Relaxed structures: amorphous SiO2/HfO2 with an oxide layer of 50% B and 50% Ge

Each slab has the added oxide between SiO2 below and HfO2 above. Learned potentials melted, quenched and relaxed it. DFT then relaxed only its middle, for up to 12 steps.

A slab (B4Ge4Hf24O110Si24), relaxed in r2SCAN:
166
Lattice="10.5 0 0 0 10.5 0 0 0 29" pbc="T T F"
O 3.533 9.895 5.241
O 1.272 0.677 5.33
O 3.287 2.171 5.297
O 3.229 7.18 5.59
O 9.991 2.781 5.684
Si 2.821 0.724 5.844
O 2.45 4.68 5.808
O 9.232 0.253 6.033
O 5.011 3.895 5.985
Si 0.002 1.269 6.091
O 7.404 2.807 6.14
Si 3.462 3.5 6.204
Si 3.416 8.642 6.271
Si 2.376 6.126 6.502
Si 8.826 3.444 6.612
O 8.62 5.064 6.711
O 0.836 6.633 6.664
Si 6.089 3.212 6.988
O 1.993 8.897 7.067
O 4.726 8.61 7.205
O 7.237 9.408 7.159
Si 8.752 9.887 7.333
O 6.768 6.92 7.404
O 3.221 0.674 7.45
O 9.786 8.64 7.505
Si 0.744 7.982 7.594
O 0.48 1.343 7.651
O 5.498 1.942 7.81
O 3.233 3.182 7.803
Si 7.53 5.58 7.826
Si 6.188 8.374 7.822
O 6.457 4.384 8.039
O 3.021 6.167 8.017
O 9.069 2.975 8.154
Si 3.953 1.817 8.352
O 8.807 0.345 8.652
Si 9.789 1.639 8.711
O 1.146 7.621 9.125
O 8.084 5.7 9.37
O 6.044 8.694 9.402
Si 2.513 6.803 9.478
O 3.841 1.598 9.886
O 0.077 1.574 10.103
O 3.699 7.735 10.076
Si 4.986 8.546 10.632
O 2.065 5.806 10.663
Ge 7.631 4.757 10.777
O 8.765 3.438 11
O 6.066 3.937 10.951
O 1.68 3.331 11.14
Si 3.786 0.927 11.343
O 4.485 9.973 11.261
Si 0.991 1.905 11.388
O 2.199 0.856 11.719
Si 2.203 4.691 11.817
O 5.787 7.715 11.758
O 3.782 4.554 12.114
O 7.811 5.81 12.134
O 7.78 1.241 12.219
O 4.619 2.012 12.245
Si 5.048 3.593 12.168
Si 8.863 2.482 12.31
O 10.383 1.995 12.567
O 8.699 8.313 12.643
Ge 7.215 7.348 12.688
O 1.417 4.926 13.212
Si 7.41 0.513 13.647
O 8.383 3.363 13.594
O 5.769 3.998 13.609
O 6.564 9.658 13.772
Ge 9.494 9.082 14.021
O 0.702 9.153 13.998
O 8.865 0.206 14.3
O 6.58 6.99 14.308
Si 7.005 3.221 14.385
O 6.628 1.657 14.528
Si 1.357 4.675 14.833
O 3.894 6.36 14.922
B 1.461 9.449 15.202
O 2.069 0.315 15.266
O 2.607 3.749 15.287
O 10.443 4.082 15.317
O 8.728 8.289 15.422
O 2.559 8.547 15.36
Hf 5.527 5.57 15.575
O 1.379 6.149 15.556
Hf 6.522 8.692 15.595
O 6.909 3.928 15.818
Si 2.717 7.025 15.802
O 4.976 9.841 16.113
Ge 3.539 0.299 16.206
O 10.482 1.935 16.283
O 4.115 1.992 16.264
B 10.057 3.239 16.331
O 0.557 9.394 16.413
B 3.303 3.397 16.475
O 4.512 4.221 16.733
O 5.961 7.073 16.79
O 7.429 1.355 17.231
Hf 5.891 2.551 17.303
Hf 9.494 8.507 17.328
O 9.3 3.652 17.378
O 3.077 6.968 17.402
O 7.452 9.108 17.391
Hf 0.681 0.712 17.552
O 2.487 3.249 17.647
O 2.78 0.105 17.843
O 8.536 6.78 17.996
O 9.545 10.27 18.286
O 6.806 3.69 18.698
Hf 7.346 0.224 18.812
O 5.425 1.25 18.802
O 0.512 7.546 18.75
Hf 6.651 7.619 18.75
O 0.313 2.098 19.075
Hf 2.409 7 19.197
Hf 9.106 3.238 19.295
B 6.78 4.867 19.342
O 5.89 5.85 19.303
O 5.693 9.288 19.295
Hf 1.891 3.36 19.484
O 0.098 4.731 19.599
Hf 3.993 10.493 19.576
Hf 9.583 6.502 19.683
O 8.114 1.614 20.022
O 8.027 5.056 20.035
O 2.689 5.182 19.981
O 8.162 8.264 19.972
O 2.963 8.703 19.984
O 2.857 1.644 20.072
O 4.18 3.356 21.698
O 9.433 3.35 21.715
O 4.181 6.857 21.695
O 9.432 6.852 21.715
O 9.431 10.349 21.712
O 4.179 10.358 21.698
O 1.655 3.356 21.896
O 6.906 3.358 21.903
O 1.652 6.855 21.892
O 6.909 6.86 21.904
O 1.652 10.352 21.893
O 6.905 10.362 21.905
Hf 2.772 1.605 22.179
Hf 8.023 1.608 22.199
Hf 2.771 5.107 22.179
Hf 8.023 5.108 22.199
Hf 2.771 8.605 22.177
Hf 8.023 8.611 22.198
Hf 0.192 3.352 23.294
Hf 5.433 3.359 23.286
Hf 0.191 6.853 23.294
Hf 5.433 6.86 23.283
Hf 0.19 10.351 23.292
Hf 5.431 10.361 23.287
O 1.342 1.602 23.711
O 4.141 1.612 23.655
O 6.583 1.612 23.721
O 9.4 1.602 23.668
O 1.338 5.106 23.711
O 4.14 5.112 23.653
O 6.58 5.11 23.716
O 9.395 5.101 23.672
O 1.339 8.6 23.711
O 4.14 8.61 23.651
O 6.58 8.611 23.717
O 9.396 8.609 23.671

A slab (B4Ge4Hf24O110Si24), relaxed in r2SCAN:
166
Lattice="10.5 0 0 0 10.5 0 0 0 29" pbc="T T F"
O 6.418 1.572 5.305
O 6.151 4.342 5.331
O 4.098 6.416 5.306
O 1.29 6.825 5.351
O 8.534 3.008 5.478
O 9.166 7.465 5.451
O 7.341 9.453 5.612
O 0.769 2.7 5.877
Si 6.956 3.012 5.875
O 10.021 4.987 5.94
Si 5.498 5.743 5.939
O 6.619 6.899 5.882
O 4.811 10.078 5.87
Si 2.75 7.057 6.045
Si 6.309 0.128 6.064
Si 10.364 6.546 6.081
Si 7.791 7.989 6.165
O 2.642 0.963 6.335
Si 9.867 3.431 6.286
O 2.774 8.665 6.276
Si 3.431 10.082 6.699
Si 2.055 2.389 6.833
O 3.116 3.634 6.854
O 5.06 5.32 7.445
O 2.64 6.227 7.439
O 6.863 2.955 7.508
O 6.517 0.387 7.65
O 10.346 6.828 7.692
Si 3.524 4.917 7.798
O 8.091 8.083 7.773
O 9.66 3.035 7.86
O 3.594 10.123 8.305
O 1.585 2.335 8.392
Si 6.589 1.735 8.535
Si 9.029 7.041 8.612
O 8.13 5.674 8.786
Si 0.26 3.11 9.029
O 5.154 1.975 9.259
O 0.677 4.667 9.266
O 3.464 4.546 9.362
O 7.639 1.323 9.731
O 9.688 7.899 9.827
O 1.614 9.212 9.828
Si 3.2 9.573 9.778
O 5.774 6.175 9.94
Si 7.275 5.631 10.178
O 3.983 8.19 10.205
O 9.972 2.714 10.423
Si 0.592 8.201 10.569
O 3.542 0.362 10.721
Si 4.632 1.578 10.752
O 7.577 4.143 10.762
Si 0.84 5.245 10.785
O 1.329 6.772 10.778
O 7.232 9.356 10.812
Si 3.446 4.372 10.972
Si 4.792 7.002 10.971
Si 7.326 0.466 11.092
O 7.868 6.743 11.2
O 4.121 2.971 11.409
Si 9.05 3.707 11.369
O 1.923 4.294 11.503
O 9.921 5.07 11.523
O 5.885 1.028 11.611
O 3.992 5.759 11.636
Si 7.232 8.089 11.831
O 0.251 8.882 12
O 5.681 7.715 12.135
O 8.356 0.627 12.312
O 8.764 3.125 12.835
O 8.14 8.409 13.145
Ge 9.893 8.391 13.412
B 8.022 3.433 13.939
O 0.119 6.935 13.999
Hf 8.06 0.333 14.246
O 7.817 4.729 14.291
O 6.293 10.039 14.34
O 9.803 9.695 14.583
O 7.582 2.356 14.7
O 3.811 0.557 15.339
B 0.044 6.563 15.329
B 7.526 5.149 15.589
O 0.211 5.281 15.685
Ge 5.196 10.001 15.683
O 7.828 6.471 15.873
O 1.417 0.048 16.216
O 8.68 0.695 16.229
O 10.22 7.571 16.268
Ge 2.602 1.268 16.445
O 1.801 2.823 16.418
O 7.027 4.29 16.489
O 5.285 8.442 16.493
Hf 10.183 9.911 16.719
O 6.006 0.62 16.792
Hf 7.344 2.337 16.891
Hf 0.741 4.29 17.336
Ge 8.738 7.014 17.282
O 8.998 3.011 17.809
O 2.064 5.604 17.763
O 8.713 8.779 17.78
O 3.355 1.318 18.074
O 5.569 2.768 18.115
O 9.554 5.658 18.128
O 10.49 1.035 18.396
O 4.723 5.498 18.433
Hf 5.26 7.642 18.377
O 3.863 9.205 18.492
O 7.281 6.924 18.617
Hf 5.338 0.479 18.721
O 0.683 9.302 18.692
O 7.337 1.162 18.973
Si 5.374 4.098 19.016
B 0.415 0.034 19.317
O 6.28 9.209 19.333
O 1.631 3.669 19.39
Hf 9.014 2.01 19.523
Hf 2.779 5.56 19.596
O 6.76 4.37 19.77
Hf 8.392 5.463 19.823
Hf 8.222 8.939 19.756
Hf 2.666 2.032 19.863
Hf 2.447 8.844 19.864
O 1.628 7.093 20.011
O 1.521 0.366 20.189
O 4.178 3.723 20.155
O 4.161 7.301 20.171
O 9.552 0.018 20.253
O 9.477 3.826 20.331
O 4.265 0.654 20.366
O 9.172 7.318 20.355
O 2.978 2.053 21.938
O 8.228 2.053 21.941
O 2.978 5.555 21.938
O 8.228 5.553 21.94
O 2.979 9.053 21.937
O 8.229 9.051 21.939
O 0.256 2.05 22.14
O 5.507 2.052 22.136
O 0.256 5.549 22.138
O 5.507 5.551 22.135
O 0.257 9.05 22.137
O 5.506 9.052 22.134
Hf 4.396 0.303 22.422
Hf 9.645 0.298 22.425
Hf 4.395 3.802 22.421
Hf 9.644 3.799 22.426
Hf 4.394 7.302 22.42
Hf 9.644 7.299 22.425
Hf 1.731 2.049 23.525
Hf 6.981 2.05 23.525
Hf 1.732 5.549 23.525
Hf 6.981 5.551 23.525
Hf 1.733 9.048 23.524
Hf 6.98 9.051 23.524
O 3.029 0.301 23.894
O 5.836 0.302 23.947
O 8.277 0.3 23.898
O 3.027 3.801 23.893
O 5.836 3.803 23.949
O 8.277 3.802 23.899
O 0.588 7.299 23.95
O 3.028 7.302 23.896
O 5.836 7.302 23.947
O 8.277 7.302 23.9
O 0.587 0.298 23.95
O 0.586 3.799 23.953

A slab (B4Ge4Hf24O110Si24), relaxed in r2SCAN:
166
Lattice="10.5 0 0 0 10.5 0 0 0 29" pbc="T T F"
O 5.259 4.156 5.34
O 2.559 4.74 5.271
O 4.433 6.752 5.284
O 10.474 4.151 5.608
Si 4.066 5.213 5.718
O 2.59 8.597 5.717
O 5.955 1.586 5.825
O 5.133 9.379 5.78
O 7.864 3.404 6.018
O 10.284 9.016 5.995
Si 4.122 8.143 6.123
Si 6.244 3.152 6.205
Si 1.242 4.993 6.222
O 0.971 6.608 6.254
O 7.634 10.082 6.282
Si 6.064 0.06 6.439
Si 1.165 8.214 6.425
Si 9.262 3.897 6.683
Si 8.955 9.348 6.921
O 3.843 5.244 7.317
O 9.126 5.378 7.324
O 8.441 7.936 7.495
O 4.256 7.725 7.722
O 5.896 3.523 7.751
O 1.379 4.453 7.774
O 5.434 0.229 7.938
O 9.848 2.943 7.897
O 1.408 8.662 7.958
O 6.817 6.023 8.098
O 9.446 10.3 8.135
Si 8.358 6.497 8.175
Si 3.867 6.323 8.511
Si 6.134 4.733 8.812
Si 0.545 3.571 8.871
O 7.551 0.749 9.309
O 2.481 6.615 9.271
Si 5.979 0.49 9.427
Si 1.774 8.069 9.427
O 1.489 2.458 9.541
O 4.85 5.475 9.517
Si 8.947 0.033 9.617
O 8.801 6.67 9.762
O 7.264 4.337 9.898
O 10.03 4.18 10.041
O 5.537 1.832 10.299
O 0.451 7.949 10.308
O 2.796 8.966 10.311
O 10.155 0.753 10.357
O 8.593 9.178 10.403
O 5.703 9.672 10.35
Si 0.934 1.583 10.804
Si 8.583 3.925 10.769
Si 9.41 7.832 10.755
O 8.125 2.377 11.09
O 2.07 0.647 11.421
Si 6.588 2.062 11.556
Si 2.714 9.719 11.741
O 0.511 2.605 11.954
Si 5.689 9.805 11.971
O 8.53 4.57 12.277
O 6.487 0.657 12.364
O 9.391 7.729 12.379
O 4.151 10.003 12.404
O 6.31 3.22 12.681
O 6.274 8.572 12.824
O 1.906 8.925 12.883
O 8.941 10.488 13.198
O 3.081 2.87 13.397
Si 7.756 3.659 13.403
Ge 1.337 2.769 13.456
O 8.609 2.329 13.759
O 1.7 6.781 13.774
Ge 9.25 8.824 13.77
O 0.678 4.314 13.872
B 2.041 8.081 13.975
B 8.725 1.001 14.111
O 0.936 1.399 14.441
Ge 6.37 8.344 14.579
O 7.472 4.588 14.721
Si 1.145 5.589 14.704
Hf 4.208 2.158 14.846
O 8.049 8.005 14.784
O 0.053 9.063 14.882
O 6.077 1.877 15.095
O 2.531 8.561 15.178
O 3.419 0.418 15.255
O 5.001 7.567 15.297
O 8.596 0.67 15.437
O 4.775 4.315 15.512
O 10.404 6.129 15.574
O 6.049 9.803 15.594
Hf 1.335 10.396 15.632
O 2.309 5.142 15.732
Ge 6.448 4.481 16.109
Hf 4.169 9.208 16.323
Si 3.469 4.439 16.525
Hf 7.02 0.878 16.552
B 9.881 5.396 16.607
O 3.289 2.801 16.668
O 10.217 4.089 16.809
O 0.896 1.202 17.19
O 6.811 3.097 17.158
O 6.316 5.836 17.17
O 2.547 9.916 17.423
O 9.065 6.085 17.46
O 4.871 0.672 17.608
O 3.647 5.214 17.917
O 8.55 1.514 18.022
Hf 2.825 1.31 18.128
Hf 10.342 2.637 18.181
O 4.851 8.446 18.319
O 7.108 9.972 18.287
Hf 5.329 6.501 18.744
O 1.693 3.17 18.837
Hf 7.377 2.981 19.078
O 9.005 3.894 19.224
O 9.373 8.559 19.188
Hf 9.042 6.627 19.283
Hf 5.38 10.227 19.331
O 5.849 4.256 19.511
Hf 8.82 10.406 19.481
Hf 2.204 4.967 19.624
O 3.702 0.861 19.874
O 10.319 1.174 19.883
O 0.385 6.065 19.887
O 7.021 6.664 19.893
O 3.699 6.365 20.046
O 6.965 1.184 20.057
O 3.693 3.764 20.419
B 4.915 4.256 20.496
O 1.824 5.031 21.654
O 5.326 5.031 21.654
O 8.827 5.03 21.653
O 1.826 10.28 21.656
O 5.324 10.28 21.656
O 8.827 10.28 21.656
O 1.826 2.305 21.848
O 5.326 2.306 21.85
O 8.823 2.306 21.848
O 1.825 7.557 21.846
O 5.325 7.557 21.849
O 8.825 7.556 21.848
Hf 0.074 1.191 22.137
Hf 3.575 1.19 22.139
Hf 7.074 1.191 22.139
Hf 0.074 6.441 22.136
Hf 3.575 6.442 22.136
Hf 7.074 6.442 22.137
Hf 1.826 3.777 23.237
Hf 5.326 3.777 23.237
Hf 8.825 3.778 23.237
Hf 1.825 9.027 23.238
Hf 5.326 9.027 23.239
Hf 8.826 9.027 23.239
O 0.074 5.071 23.611
O 3.574 5.071 23.611
O 7.077 5.071 23.61
O 0.076 10.321 23.613
O 3.575 10.321 23.614
O 7.075 10.32 23.613
O 0.074 2.63 23.66
O 3.575 2.63 23.663
O 7.074 2.629 23.666
O 0.075 7.879 23.662
O 3.574 7.879 23.663
O 7.076 7.879 23.664

A slab (B4Ge4Hf24O110Si24), relaxed in r2SCAN:
166
Lattice="10.5 0 0 0 10.5 0 0 0 29" pbc="T T F"
O 8.712 0.802 5.333
O 0.924 1.578 5.448
O 3.571 0.845 5.5
O 3.072 6.178 5.489
O 9.361 3.34 5.575
O 2.744 3.464 5.589
O 6.132 10.405 5.731
O 8.337 8.736 5.775
Si 9.87 1.815 5.913
O 0.664 5.128 5.896
Si 2.43 1.911 6.017
O 8.807 6.131 5.985
O 4.128 8.732 5.959
Si 2.249 4.91 6.137
Si 7.721 10.218 6.077
Si 9.651 4.77 6.319
Si 4.583 10.281 6.258
Si 3.612 7.319 6.545
Si 8.448 7.494 6.815
O 4.711 6.505 7.423
O 9.931 1.533 7.516
O 7.008 7.413 7.509
O 2.51 1.845 7.644
O 2.352 7.602 7.555
O 7.852 10.403 7.689
O 2.392 4.998 7.762
O 4.439 0.126 7.861
O 9.295 4.494 7.891
O 9.434 7.773 8.093
O 7.606 2.42 8.185
O 6.715 4.896 8.273
Si 6.062 6.389 8.284
Si 8.604 1.15 8.37
Si 7.96 3.932 8.644
Si 2.115 6.365 8.594
Si 3.667 1.329 8.663
O 4.771 2.489 9.039
O 0.632 6.234 9.216
Si 10.013 7.344 9.494
O 5.864 6.99 9.749
O 2.819 0.601 9.849
O 9.01 0.599 9.85
O 2.977 6.804 9.907
O 0.087 8.766 9.983
O 8.476 3.924 10.199
Si 4.576 3.319 10.489
O 2.957 3.459 10.557
O 8.917 6.846 10.561
Si 9.712 9.919 10.741
O 5.288 4.755 10.827
O 0.361 2.88 11.028
Si 2.09 0.103 11.221
Si 5.617 6.338 11.197
Si 9.574 3.833 11.396
Si 2.941 7.485 11.392
O 0.477 0.078 11.493
O 2.717 9.11 11.495
O 5.126 2.33 11.649
O 8.582 9.136 11.641
Si 1.876 2.915 11.651
O 10.325 5.175 11.928
O 4.401 7.074 11.971
Si 8.365 7.513 11.954
O 6.908 6.766 12.093
O 2.338 1.436 12.159
O 1.839 6.744 12.303
O 8.699 3.358 12.676
O 1.958 4.016 12.839
Si 1.12 5.42 12.891
Si 5.343 2.213 13.237
O 6.582 1.16 13.447
O 9.086 7.208 13.37
O 5.781 3.656 13.866
O 4.059 1.668 14.041
B 9.035 3.416 14.008
O 7.004 9 14.345
O 9.665 2.253 14.439
O 0.753 5.659 14.428
O 2.08 9.524 14.636
Ge 6.716 0.148 14.836
O 8.822 4.498 14.793
B 5.417 4.29 15.004
O 4.128 4.809 15.098
Hf 9.508 6.334 15.079
B 0.839 9.174 15.09
O 10.243 10.026 15.054
Hf 3.235 0.445 15.348
B 6.754 8.028 15.29
Ge 10.22 1.184 15.625
O 0.646 7.942 15.711
O 5.537 7.824 15.844
O 5.28 0.322 15.901
O 1.532 1.342 15.982
O 6.336 4.453 16.023
O 7.771 7.326 15.967
O 7.787 0.664 16.127
Ge 3.533 4.816 16.73
O 9.977 1.5 17.336
O 3.595 3.168 17.261
O 9.91 6.204 17.311
O 3.088 10.212 17.316
Ge 6.914 4.029 17.604
O 2.215 5.675 17.594
O 4.669 5.951 17.604
Hf 6.235 7.391 17.689
Hf 0.939 7.456 17.677
Hf 6.43 0.681 17.75
O 0.222 9.377 17.886
Hf 1.344 0.603 18.042
O 8.599 3.777 18.045
O 6.048 2.641 18.137
O 5.665 9.32 18.069
O 7.001 5.555 18.523
O 1.475 2.575 18.727
O 7.967 7.851 18.781
O 7.931 0.36 18.92
O 2.537 7.919 18.936
Hf 9.936 2.601 19.064
Hf 9.001 5.907 19.074
Hf 3.911 9.519 19.136
Hf 3.628 2.437 19.174
Hf 9.183 9.409 19.238
Hf 3.586 6.158 19.299
O 5.035 0.829 19.523
O 2.605 0.539 19.608
O 10.368 7.492 19.608
O 10.397 0.666 19.74
O 4.321 4.253 19.709
O 5.001 7.561 19.657
O 10.324 4.445 19.758
O 3.843 2.462 21.327
O 9.098 2.48 21.327
O 3.849 5.951 21.333
O 9.101 5.98 21.325
O 3.842 9.475 21.336
O 9.095 9.469 21.335
O 1.12 2.473 21.529
O 6.372 2.471 21.515
O 1.127 5.974 21.525
O 6.373 5.968 21.516
O 1.121 9.471 21.541
O 6.367 9.472 21.53
Hf 0.008 0.723 21.819
Hf 5.251 0.723 21.817
Hf 0.008 4.226 21.812
Hf 5.252 4.218 21.811
Hf 0.008 7.721 21.824
Hf 5.259 7.717 21.814
Hf 2.592 2.469 22.916
Hf 7.836 2.475 22.907
Hf 2.591 5.965 22.918
Hf 7.841 5.971 22.907
Hf 2.592 9.469 22.924
Hf 7.839 9.473 22.915
O 1.441 0.724 23.349
O 3.882 0.722 23.293
O 6.689 0.728 23.34
O 9.128 0.729 23.281
O 1.438 4.224 23.345
O 3.881 4.209 23.287
O 6.687 4.222 23.336
O 9.128 4.23 23.278
O 3.883 7.713 23.281
O 6.692 7.719 23.339
O 9.131 7.722 23.291
O 1.443 7.715 23.355

A slab (B4Ge4Hf24O110Si24), relaxed in r2SCAN:
166
Lattice="10.5 0 0 0 10.5 0 0 0 29" pbc="T T F"
O 4.519 5.859 5.235
O 4.384 8.617 5.337
O 6.736 7.377 5.374
O 4.951 3.143 5.569
O 8.844 5.83 5.712
O 5.227 0.574 5.771
Si 5.155 7.275 5.758
O 8.979 3.137 5.911
O 2.621 10.382 6.024
O 0.638 4.596 6.168
Si 4.517 4.554 6.226
Si 4.161 9.939 6.243
Si 8.043 7.101 6.309
O 8.569 0.456 6.417
Si 9.541 4.578 6.428
O 9.036 8.365 6.371
O 1.422 2.11 6.479
Si 5.426 1.963 6.586
Si 8.461 1.982 6.933
O 3.075 4.313 6.919
Si 1.624 3.633 7.033
Si 1.598 0.597 7.059
O 6.899 2.22 7.152
Si 9.264 9.726 7.207
O 5.689 4.797 7.333
O 0.322 10.137 7.252
O 5.017 7.252 7.384
O 7.51 6.721 7.806
O 4.508 1.939 7.94
O 4.37 9.854 7.883
O 9.303 4.631 8.061
Si 6.006 6.187 8.105
O 9.339 2.092 8.314
O 2.257 0.732 8.538
O 1.1 3.578 8.586
Si 3.866 0.668 8.724
O 8.564 9.489 8.675
Si 10.008 3.449 8.946
O 5.714 6.304 9.676
O 6.915 0.332 10.073
Si 8.329 10.048 10.148
O 4.313 0.631 10.271
O 9.718 3.272 10.536
O 9.466 0.576 10.627
O 5.415 8.84 10.817
Si 5.614 10.435 10.948
Si 5.42 7.232 10.977
O 8.259 8.814 11.184
Si 9.531 1.938 11.485
O 3.945 6.867 11.483
O 9.297 6.535 11.988
O 6.631 6.875 12.002
Si 8.066 7.582 12.207
O 0.394 1.756 12.332
O 1.437 6.059 12.319
O 5.949 0.486 12.443
O 8.197 2.032 12.413
Ge 3.092 6.249 12.84
O 3.61 4.573 12.908
Si 0.036 6.38 13.027
Si 6.83 1.633 13.219
B 1.389 2.112 13.16
O 5.874 2.955 13.298
O 2.513 1.327 13.353
O 8.127 8.118 13.741
O 0.218 7.826 13.769
O 1.306 3.257 13.914
Ge 4.604 3.827 14.09
O 10.084 5.207 14.085
O 3.414 7.378 14.158
Si 9.466 8.433 14.61
O 7.179 1.136 14.733
Si 0.107 3.862 14.8
Si 3.077 1.306 14.885
O 9.541 9.994 14.915
O 5.059 5.118 15.15
O 9.556 2.73 15.177
O 4.31 0.37 15.302
O 3.734 2.788 15.254
B 2.997 7.25 15.468
O 2.103 6.15 15.613
O 1.708 1.005 15.744
O 9.48 7.477 15.94
Hf 8.986 1.018 16.041
O 7.343 5.906 16.116
O 0.765 4.317 16.282
Hf 5.728 1.246 16.441
O 6.619 3.094 16.359
Ge 6.117 4.733 16.492
O 3.342 8.062 16.475
B 1.642 5.359 16.58
B 1.458 0.344 16.91
Si 8.607 6.51 16.87
O 7.414 0.238 17.053
O 0.204 10.392 17.206
O 9.309 5.358 17.777
O 2.423 0.207 17.866
O 5.128 5.092 17.923
O 2.007 5.387 17.91
O 9.272 2.173 17.959
O 4.799 2.313 18.048
O 5.224 10.334 18.012
O 8.191 7.498 18.089
O 5.378 7.839 18.325
Hf 3.619 8.981 18.287
O 1.809 2.806 18.393
O 1.514 8.246 18.419
Hf 10.496 3.744 18.487
Hf 6.969 9.184 18.547
Hf 3.57 3.877 18.59
Ge 0.108 9.288 18.887
O 8.922 9.81 18.91
Hf 5.403 6.411 19.743
Hf 1.761 6.603 19.743
Hf 2.062 1.242 19.779
Hf 5.325 1.268 19.772
Hf 8.712 1.274 19.789
O 7.081 5.338 19.832
Hf 8.707 6.386 19.803
O 0.117 5.318 19.889
O 3.536 5.349 19.949
O 6.909 0.038 20.002
O 0.439 0.125 19.983
O 3.634 0.058 20.013
O 3.478 7.859 20.08
O 7.081 2.477 20.176
O 10.358 2.666 20.221
O 10.402 7.89 20.164
O 3.633 2.685 20.261
O 7.066 7.863 20.259
O 1.798 1.489 21.882
O 5.29 1.487 21.883
O 8.785 1.487 21.884
O 1.794 6.745 21.857
O 5.288 6.741 21.861
O 8.786 6.742 21.858
O 1.795 4.016 22.067
O 5.29 4.013 22.077
O 8.791 4.013 22.073
O 1.797 9.272 22.055
O 5.299 9.27 22.058
O 8.795 9.271 22.056
Hf 0.045 8.156 22.335
Hf 3.546 8.153 22.337
Hf 7.045 8.152 22.34
Hf 0.043 2.901 22.365
Hf 3.542 2.898 22.369
Hf 7.04 2.899 22.37
Hf 1.794 5.494 23.446
Hf 8.792 5.493 23.448
Hf 1.798 0.232 23.459
Hf 5.297 0.231 23.462
Hf 8.795 0.231 23.461
Hf 5.29 5.494 23.453
O 0.044 1.527 23.834
O 3.544 1.526 23.844
O 7.039 1.528 23.845
O 0.041 6.785 23.807
O 3.54 6.785 23.814
O 7.039 6.786 23.816
O 0.044 4.346 23.882
O 3.539 4.343 23.89
O 7.042 4.346 23.888
O 0.046 9.583 23.873
O 3.548 9.582 23.873
O 7.049 9.582 23.879
